Relaxed point defects in BeZn4S5 (I-4)

Each is one defect in a periodic cell, named by the atoms that it adds and removes. Nearby atoms may have rearranged, and its site needn't be the most stable one. Unless it was free, the lattice is the bulk crystal's, which may come from another functional.

Zn in place of one S atom (Be5S24Zn21, charge -3, atomic moments summing to 0.5 μB), loosely relaxed in r2SCAN:
50
Lattice="0 8.3431 -5.2895 8.3431 0 -5.2895 -4.1716 -4.1716 -7.9342" pbc="T T T"
Zn 1.75 3.402 -15.86
S 0.756 1.607 -14.684
S 2.658 5.072 -14.55
S 4.191 -0.014 -14.523
Be 4.119 4.243 -13.295
Zn 2.41 0.836 -13.25
Zn -0.834 2.442 -13.214
Be -4.047 4.194 -13.122
S 3.363 2.663 -12.158
S 5.023 -2.62 -11.956
S 4.978 5.705 -11.988
S 1.451 -0.733 -11.855
S 0.038 4.152 -11.926
S -1.673 0.767 -11.827
Zn 4.71 0.936 -11.127
Be -0.081 0.032 -10.663
Zn 1.774 3.27 -10.599
Zn -1.66 5.044 -10.583
Zn 3.357 6.6 -10.607
Zn -3.354 1.718 -10.527
Zn 6.594 4.948 -10.502
Zn 3.311 -0.885 -10.181
S 0.6 1.635 -9.457
S -0.748 -1.589 -9.414
S 7.594 6.76 -9.342
S -2.615 3.441 -9.156
S 2.645 4.899 -9.154
S 5.738 3.351 -9.101
Zn 4.482 0.795 -8.805
Zn 2.236 0.364 -8.294
Zn 0.913 -2.481 -7.974
Zn -2.428 -0.947 -7.936
Zn 5.864 -0.787 -7.916
Zn 7.441 2.41 -7.88
Zn -0.879 2.505 -7.941
Be 4.207 4.125 -7.903
Zn 0.901 5.835 -7.932
S 3.387 2.578 -6.728
S -1.431 0.715 -6.614
S -0.013 4.169 -6.594
S 1.616 7.55 -6.522
S 1.518 -0.848 -6.404
S 6.922 0.756 -6.344
Zn 5.032 1.708 -5.344
Zn 1.721 3.266 -5.335
Be -0.016 -0.063 -5.235
S 0.745 1.556 -4.054
S -0.726 -1.614 -3.995
S 4.175 -0.01 -3.995
Zn 2.475 0.83 -2.675

Be in place of one S atom (Be6S24Zn20, charge +2), relaxed in r2SCAN:
50
Lattice="0 8.3431 -5.2895 8.3431 0 -5.2895 -4.1716 -4.1716 -7.9342" pbc="T T T"
S 3.511 2.73 -17.178
Zn 1.547 3.302 -15.843
Be 4.195 4.241 -15.804
S 0.763 1.558 -14.612
S 4.188 -0.018 -14.526
S 2.642 4.908 -14.484
Zn 2.467 0.855 -13.187
Zn -0.84 2.5 -13.198
Be 4.144 4.152 -13.149
S 3.334 2.637 -11.975
S 4.948 5.771 -12.019
S -0.183 4.285 -11.878
S 1.765 -0.835 -11.77
S -1.469 0.735 -11.822
Zn -2.059 5.374 -10.757
Zn 3.766 -1.769 -10.731
Zn 6.55 4.86 -10.674
Be 0.146 -0.022 -10.616
Zn -3.178 1.584 -10.569
Zn 4.956 1.753 -10.564
Zn 1.601 3.437 -10.596
Zn 3.314 6.647 -10.601
S -0.699 -1.586 -9.431
S 0.793 1.604 -9.397
S 4.19 0 -9.291
S -2.645 3.46 -9.197
S 2.607 4.972 -9.163
S 5.752 3.417 -9.117
Zn -2.224 -0.49 -8.183
Zn 5.886 -0.807 -7.965
Zn 2.489 0.864 -7.972
Zn 7.533 2.455 -7.961
Zn 0.835 5.919 -8.033
Zn 0.779 -2.412 -7.864
Zn -0.719 2.507 -7.921
Be 4.153 4.179 -7.921
S 3.437 2.594 -6.726
S 0.026 4.252 -6.625
S 1.585 -0.728 -6.533
S 6.791 0.785 -6.506
S -1.573 0.858 -6.507
S 1.594 7.599 -6.549
Be -0.114 8.062 -5.572
Be 0.017 0.03 -5.311
Zn 5.047 1.752 -5.264
Zn 1.751 3.339 -5.33
S -0.798 -1.517 -4.126
S 0.77 1.614 -4.119
S 4.162 0.019 -4.004
Zn 2.442 0.869 -2.72

Be in place of one S atom (Be6S24Zn20, charge +4), loosely relaxed in r2SCAN:
50
Lattice="0 8.3431 -5.2895 8.3431 0 -5.2895 -4.1716 -4.1716 -7.9342" pbc="T T T"
Zn 1.438 3.279 -15.945
Be 4.012 3.86 -15.602
S 0.761 1.573 -14.651
S 4.165 -0.037 -14.535
S 2.651 4.911 -14.548
Zn 2.488 0.924 -13.254
Zn -0.865 2.45 -13.261
Be 4.195 4.245 -13.12
S 3.438 2.645 -12.045
S 0.049 4.162 -11.982
S 4.955 5.807 -12.009
S 1.568 -0.723 -11.897
S -1.518 0.759 -11.857
Zn -3.248 1.484 -10.651
Zn 6.529 4.807 -10.704
Be 0.045 0.045 -10.646
Zn 5.016 1.774 -10.601
Zn 1.786 3.376 -10.596
Zn 3.3 6.657 -10.605
Zn 2.955 -1.41 -10.317
Zn -1.224 4.919 -10.322
S -0.724 -1.557 -9.467
S 0.813 1.613 -9.42
S 4.229 0.063 -9.271
S -2.653 3.463 -9.259
S 7.643 6.908 -9.272
S 2.626 4.983 -9.173
S 5.753 3.414 -9.127
Zn -2.222 -0.417 -8.238
Zn 2.507 0.922 -7.951
Zn 7.523 2.446 -7.995
Be 4.164 4.192 -7.952
Zn 0.93 5.955 -7.97
Zn 5.893 -0.82 -7.95
Zn 0.65 -2.316 -7.825
Zn -0.559 2.424 -7.798
S 3.418 2.644 -6.749
S 1.603 -0.713 -6.557
S 0.03 4.276 -6.632
S -1.552 0.817 -6.499
S 6.781 0.803 -6.522
S 1.609 7.653 -6.517
Be -0.155 8.031 -5.645
Be 0.062 0.035 -5.328
Zn 4.991 1.725 -5.342
Zn 1.743 3.332 -5.341
S -0.73 -1.486 -4.066
S 0.762 1.621 -4.139
S 4.106 0.063 -4.045
Zn 2.411 0.892 -2.733

Be in place of one S atom (Be6S24Zn20, charge -2), loosely relaxed in r2SCAN:
50
Lattice="0 8.3431 -5.2895 8.3431 0 -5.2895 -4.1716 -4.1716 -7.9342" pbc="T T T"
Zn 1.684 3.297 -15.919
S 4.185 0.019 -14.572
S 0.758 1.584 -14.646
S 2.579 4.895 -14.541
Be 4.128 4.191 -13.292
Zn 2.475 0.859 -13.216
Zn -0.865 2.487 -13.235
S 3.392 2.674 -12.13
S 4.859 5.731 -12.021
S 0.047 4.168 -11.918
S 1.688 -0.753 -11.723
S -1.528 0.807 -11.75
Be 0.09 0.011 -10.553
Zn -3.311 1.755 -10.575
Zn 1.766 3.263 -10.594
Zn 6.6 5.026 -10.635
Zn -1.658 5.063 -10.609
Zn 3.268 6.59 -10.555
Zn 3.732 -1.725 -10.475
Zn 4.857 1.626 -10.514
Be 3.55 0.248 -9.605
S -0.731 -1.573 -9.374
S 7.583 6.773 -9.406
S 0.956 1.495 -9.318
S -2.548 3.432 -9.168
S 5.737 3.468 -9.163
S 2.556 4.914 -9.112
Zn 4.886 -0.855 -8.319
Zn -0.753 2.411 -7.968
Zn 0.717 5.91 -8.018
Zn 0.928 -2.441 -7.947
Zn -2.432 -0.809 -7.942
Zn 7.42 2.453 -7.906
Be 4.176 4.177 -7.913
Zn 2.959 0.723 -7.587
S -3.322 -2.671 -6.854
S 6.705 0.719 -6.58
S -0.002 4.174 -6.634
S 1.563 7.553 -6.58
S -1.571 0.81 -6.526
S 3.447 2.726 -6.543
S 1.498 -0.777 -6.405
Be -0.097 -0.027 -5.248
Zn 5.152 1.743 -5.242
Zn 1.673 3.386 -5.227
S 0.73 1.599 -4.062
S -0.98 -1.495 -4.017
S 4.155 0.01 -3.998
Zn 2.459 0.869 -2.673
Be -0.041 -0.004 -0.108

Be in place of one S atom (Be6S24Zn20, charge -4), loosely relaxed in r2SCAN:
50
Lattice="0 8.3431 -5.2895 8.3431 0 -5.2895 -4.1716 -4.1716 -7.9342" pbc="T T T"
Zn 1.668 3.291 -15.901
S 0.754 1.567 -14.624
S 4.178 0.02 -14.522
S 2.538 4.905 -14.538
Be 4.069 4.232 -13.259
Zn -0.846 2.484 -13.207
Zn 2.471 0.838 -13.107
S 3.424 2.674 -12.092
S 4.905 5.748 -12.033
S 0.044 4.172 -11.907
S 1.452 -0.786 -11.846
S -1.656 0.81 -11.792
Be -0.021 0.035 -10.614
Zn 1.79 3.207 -10.575
Zn 6.557 5.047 -10.63
Zn -1.666 5.077 -10.585
Zn 3.297 6.574 -10.622
Zn -3.371 1.759 -10.539
Zn 3.633 -1.642 -10.428
Zn 5.076 1.562 -10.343
Be 3.871 0.163 -9.527
S -0.792 -1.555 -9.376
S 0.65 1.605 -9.405
S 7.572 6.784 -9.391
S -2.65 3.477 -9.169
S 5.807 3.518 -9.093
S 2.628 4.9 -9.138
Zn 5.364 -0.58 -8.309
Zn 0.887 -2.431 -7.974
Zn -0.884 2.48 -7.989
Zn 0.843 5.861 -8
Zn -2.463 -0.805 -7.871
Zn 2.703 0.615 -7.935
Zn 7.455 2.434 -7.881
Be 4.18 4.144 -7.893
S -3.315 -2.674 -6.803
S 3.342 2.638 -6.69
S -0.034 4.186 -6.629
S 1.591 7.545 -6.558
S -1.486 0.801 -6.535
S 6.799 0.756 -6.469
S 1.504 -0.811 -6.424
Be -0.031 -0.054 -5.252
Zn 5.006 1.72 -5.347
Zn 1.686 3.353 -5.303
S 0.752 1.595 -4.06
S -0.782 -1.569 -4.017
S 4.135 -0.025 -4.007
Zn 2.468 0.856 -2.664
Be 0.019 0.01 -0.04

Be in place of one S atom (Be6S24Zn20, charge +3, atomic moments summing to 0.4 μB), loosely relaxed in r2SCAN:
50
Lattice="0 8.3431 -5.2895 8.3431 0 -5.2895 -4.1716 -4.1716 -7.9342" pbc="T T T"
S 3.505 2.759 -17.183
Zn 1.523 3.274 -15.9
Be 4.175 4.19 -15.768
S 0.756 1.562 -14.637
S 4.178 -0.022 -14.534
S 2.633 4.892 -14.496
Zn 2.473 0.887 -13.234
Zn -0.859 2.472 -13.239
Be 4.168 4.195 -13.137
S 3.394 2.628 -12.014
S 4.946 5.787 -12.018
S -0.042 4.209 -11.939
S 1.632 -0.765 -11.839
S -1.505 0.756 -11.835
Zn 6.537 4.832 -10.696
Be 0.072 0.015 -10.621
Zn -3.227 1.556 -10.61
Zn 4.999 1.758 -10.585
Zn 1.704 3.384 -10.597
Zn 3.308 6.651 -10.6
Zn 3.262 -1.61 -10.502
Zn -1.61 5.077 -10.525
S -0.712 -1.578 -9.44
S 0.793 1.605 -9.405
S 4.208 0.027 -9.283
S -2.648 3.446 -9.205
S 2.616 4.968 -9.175
S 5.753 3.417 -9.125
Zn -2.226 -0.459 -8.206
Zn 5.889 -0.817 -7.956
Zn 2.492 0.89 -7.973
Zn 7.528 2.454 -7.973
Zn 0.896 5.94 -7.998
Zn -0.642 2.474 -7.857
Be 4.155 4.181 -7.939
Zn 0.735 -2.358 -7.847
S 3.42 2.615 -6.74
S 0.032 4.271 -6.624
S 1.596 -0.715 -6.541
S -1.558 0.833 -6.505
S 6.781 0.797 -6.514
S 1.6 7.634 -6.535
Be -0.129 8.067 -5.591
Be 0.038 0.03 -5.318
Zn 5.01 1.735 -5.306
Zn 1.747 3.336 -5.327
S -0.763 -1.506 -4.09
S 0.762 1.615 -4.126
S 4.148 0.033 -4.019
Zn 2.434 0.879 -2.734

Be in place of one S atom (Be6S24Zn20, charge +1, atomic moments summing to 0.6 μB), loosely relaxed in r2SCAN:
50
Lattice="0 8.3431 -5.2895 8.3431 0 -5.2895 -4.1716 -4.1716 -7.9342" pbc="T T T"
S 3.531 2.718 -17.153
Zn 1.566 3.304 -15.848
Be 4.223 4.262 -15.76
S 0.777 1.555 -14.61
S 4.268 -0.078 -14.44
S 2.628 4.883 -14.447
Zn 2.511 0.823 -13.215
Zn -0.831 2.513 -13.197
Be 4.16 4.123 -13.146
S 3.352 2.61 -11.966
S 4.952 5.766 -12.015
S -0.176 4.291 -11.89
S 1.73 -0.834 -11.784
S -1.48 0.749 -11.826
Zn 3.701 -1.77 -10.773
Zn 6.571 4.89 -10.654
Be 0.111 -0.011 -10.603
Zn 5.015 1.745 -10.566
Zn 1.603 3.431 -10.623
Zn 3.311 6.659 -10.612
Zn -3.137 1.545 -10.454
S -0.718 -1.542 -9.42
S 0.791 1.618 -9.401
S 4.178 -0.005 -9.307
S -2.652 3.473 -9.203
S 2.61 4.973 -9.175
S 5.776 3.425 -9.103
Zn 0.821 5.935 -8.066
Zn 5.889 -0.836 -8.006
Zn 2.481 0.864 -7.981
Zn 0.765 -2.412 -7.903
Zn -0.752 2.521 -7.941
Zn 7.562 2.482 -7.913
Be 4.164 4.187 -7.927
Zn -2.33 -0.922 -7.785
S 3.434 2.6 -6.737
S 0.027 4.27 -6.635
S 1.593 7.599 -6.562
S 1.577 -0.723 -6.539
S 6.789 0.756 -6.518
S -1.545 0.905 -6.52
Zn -2.148 -2.643 -5.896
Be -0.115 8.044 -5.56
Be -0.001 0.072 -5.305
Zn 5.046 1.738 -5.287
Zn 1.746 3.353 -5.334
S -0.81 -1.521 -4.178
S 0.784 1.635 -4.102
S 4.163 0.022 -4
Zn 2.466 0.912 -2.69

Be in place of one S atom (Be6S24Zn20, charge -1, atomic moments summing to 0.6 μB), loosely relaxed in r2SCAN:
50
Lattice="0 8.3431 -5.2895 8.3431 0 -5.2895 -4.1716 -4.1716 -7.9342" pbc="T T T"
Zn 1.727 3.358 -15.9
S 0.751 1.6 -14.697
S 4.18 0.004 -14.613
S 2.673 4.989 -14.55
Zn 2.456 0.856 -13.294
Be 4.201 4.2 -13.294
Zn -0.855 2.473 -13.236
S 4.969 -2.618 -12.084
S 3.421 2.634 -12.146
S 4.888 5.775 -12.049
S 1.599 -0.779 -11.879
S 0.044 4.151 -11.898
S -1.517 0.808 -11.731
Zn 3.533 -1.468 -10.629
Be 0.123 -0.031 -10.597
Zn 4.904 1.483 -10.646
Zn -3.311 1.76 -10.575
Zn 1.795 3.267 -10.615
Zn 6.564 5.014 -10.628
Zn -1.679 5.071 -10.597
Zn 3.309 6.533 -10.527
S -0.707 -1.591 -9.394
Be 3.41 0.392 -9.418
S 1.19 1.372 -9.359
S 7.579 6.764 -9.402
S -2.473 3.396 -9.161
S 5.674 3.389 -9.215
S 2.519 4.907 -9.106
Zn 0.933 -2.496 -7.967
Zn -2.442 -0.859 -8.005
Zn 5.098 -0.516 -8.049
Zn -0.66 2.383 -7.961
Zn 7.397 2.468 -7.95
Zn 0.689 5.944 -7.989
Be 4.147 4.162 -7.944
Zn 2.899 0.602 -7.33
S 6.7 0.734 -6.579
S -1.545 0.755 -6.572
S 3.383 2.713 -6.577
S -0.011 4.175 -6.626
S 1.559 7.572 -6.551
S 1.465 -0.877 -6.338
Be 8.305 -0.002 -5.358
Zn 5.06 1.71 -5.295
Be -0.11 -0.035 -5.215
Zn 1.666 3.398 -5.21
S 0.724 1.596 -4.061
S -1.039 -1.471 -3.993
S 4.161 -0.012 -4.001
Zn 2.46 0.854 -2.681

Be in place of one S atom (Be6S24Zn20, charge -3, atomic moments summing to 0.6 μB), loosely relaxed in r2SCAN:
50
Lattice="0 8.3431 -5.2895 8.3431 0 -5.2895 -4.1716 -4.1716 -7.9342" pbc="T T T"
Zn 1.677 3.29 -15.91
S 4.173 0.031 -14.555
S 0.761 1.568 -14.636
S 2.547 4.885 -14.52
Be 4.093 4.197 -13.261
Zn -0.853 2.481 -13.228
Zn 2.476 0.853 -13.15
S 3.416 2.664 -12.082
S 4.888 5.726 -12.019
S 0.032 4.169 -11.909
S 1.577 -0.771 -11.779
S -1.6 0.803 -11.786
Be 0.038 0.038 -10.585
Zn -3.341 1.76 -10.568
Zn 1.763 3.241 -10.58
Zn 6.588 5.04 -10.626
Zn -1.678 5.068 -10.6
Zn 3.297 6.584 -10.585
Zn 3.702 -1.724 -10.405
Zn 4.995 1.601 -10.432
Be 3.774 0.186 -9.563
S -0.767 -1.556 -9.379
S 0.774 1.569 -9.357
S 7.575 6.787 -9.401
S -2.616 3.455 -9.172
S 5.771 3.503 -9.128
S 2.58 4.917 -9.123
Zn 5.161 -0.757 -8.294
Zn 0.887 -2.438 -7.961
Zn -0.831 2.452 -7.999
Zn 0.773 5.907 -8.004
Zn -2.462 -0.803 -7.918
Zn 7.433 2.451 -7.896
Be 4.168 4.16 -7.906
Zn 2.88 0.637 -7.737
S -3.332 -2.667 -6.833
S 3.387 2.673 -6.63
S -0.027 4.188 -6.643
S 1.581 7.559 -6.568
S 6.743 0.738 -6.532
S -1.527 0.806 -6.544
S 1.504 -0.807 -6.414
Be -0.059 -0.029 -5.261
Zn 5.077 1.755 -5.289
Zn 1.67 3.365 -5.29
S 0.737 1.602 -4.065
S -0.882 -1.526 -4.03
S 4.151 -0.001 -4.001
Zn 2.463 0.871 -2.674
Be -0.017 0.01 -0.084
